Relaxed point defects in Al2CdS4 (Fd-3m)

Each is one defect in a periodic cell, named by the atoms that it adds and removes. Nearby atoms may have rearranged, and its site needn't be the most stable one. Unless it was free, the lattice is the bulk crystal's, which may come from another functional.

One interstitial H atom (Al16Cd8HS32, charge +1), loosely relaxed in r2SCAN+rVV10:
57
Lattice="0 10.268 0 -10.268 0 0 0 0 10.268" pbc="T T T"
S -2.718 5.277 0.138
S -4.986 7.565 0.127
S -7.844 0.16 0.165
S -10.108 2.43 0.214
Cd -3.932 1.184 1.201
Cd -9.027 6.366 1.272
S -10.105 0.206 2.432
S -7.446 2.431 2.383
S -4.983 5.335 2.371
S -2.701 7.581 2.412
Al -0.427 2.504 2.524
Al -5.138 7.709 2.547
Al -2.604 5.18 2.556
Al -7.707 10.18 2.579
S -2.668 2.716 2.722
S -0.188 4.913 2.694
S -7.587 7.805 2.699
S -5.307 10.094 2.723
H -8.538 3.097 2.859
Cd -1.263 8.999 3.849
Cd -6.202 4.011 4
S -0.183 2.685 4.921
S -2.448 4.977 4.975
S -5.295 7.822 4.973
S -7.563 10.109 4.977
Al -0.045 5.117 5.121
Al -7.719 7.683 5.128
Al -2.601 2.553 5.183
Al -5.139 10.22 5.153
S -2.724 0.132 5.278
S -4.991 2.379 5.33
S -7.884 5.258 5.264
S -10.135 7.531 5.264
Cd -9.028 1.259 6.388
Cd -3.856 6.42 6.43
S -10.126 5.266 7.53
S -7.859 7.544 7.546
S -4.981 0.132 7.558
S -2.695 2.408 7.581
Al -5.129 2.55 7.705
Al -7.716 5.129 7.684
Al -0.003 7.688 7.691
Al -2.562 10.255 7.695
S -7.581 2.702 7.804
S -5.299 4.972 7.823
S -2.412 7.841 7.839
S -0.147 10.11 7.85
Cd -1.256 3.854 8.994
Cd -6.435 8.985 8.969
S -5.275 2.719 10.081
S -7.554 4.982 10.103
S -0.138 7.845 10.117
S -2.394 10.116 10.113
Al -7.679 2.577 10.18
Al -5.133 5.155 10.218
Al -2.559 7.696 10.257
Al -10.251 10.258 10.256

One interstitial H atom (Al16Cd8HS32, atomic moments summing to 0.5 μB), loosely relaxed in r2SCAN+rVV10:
57
Lattice="0 10.268 0 -10.268 0 0 0 0 10.268" pbc="T T T"
Al -10.257 0.005 0.006
Al -2.566 7.703 0.001
S -7.849 0.119 0.116
S -2.714 5.282 0.136
S -4.99 7.552 0.126
S -10.084 2.424 0.179
Cd -3.911 1.24 1.248
Cd -9.018 6.375 1.283
S -7.328 2.318 2.323
S -10.072 0.197 2.423
S -4.993 5.312 2.388
S -2.719 7.588 2.421
Al -7.657 10.223 2.544
Al -0.264 2.593 2.578
Al -2.605 5.193 2.568
Al -5.131 7.689 2.555
H -8.839 2.734 2.699
S -2.558 2.731 2.723
S -0.245 5.042 2.732
S -7.569 7.823 2.696
S -5.25 10.049 2.716
Cd -1.246 9.019 3.823
Cd -6.335 3.946 3.932
S -0.23 2.734 5.036
S -2.477 4.995 4.994
S -5.299 7.823 4.987
S -7.552 10.123 4.97
Al -0.068 5.141 5.135
Al -7.72 7.698 5.122
Al -5.131 10.231 5.137
Al -2.601 2.567 5.184
S -2.716 0.134 5.281
S -4.996 2.397 5.302
S -7.901 5.271 5.268
S -10.14 7.56 5.285
Cd -9.018 1.272 6.387
Cd -3.869 6.434 6.449
S -4.98 0.137 7.545
S -10.136 5.293 7.55
S -7.86 7.542 7.541
S -2.714 2.416 7.583
Al -2.563 0 7.702
Al -5.13 2.559 7.682
Al -7.724 5.126 7.695
Al -0.005 7.706 7.703
S -7.569 2.704 7.819
S -5.309 4.982 7.825
S -2.419 7.855 7.851
S -0.149 10.118 7.853
Cd -6.415 8.97 8.949
Cd -1.249 3.84 8.998
S -5.241 2.717 10.045
S -7.55 4.973 10.119
S -0.145 7.849 10.122
S -2.41 10.125 10.124
Al -7.654 2.545 10.22
Al -5.13 5.142 10.229
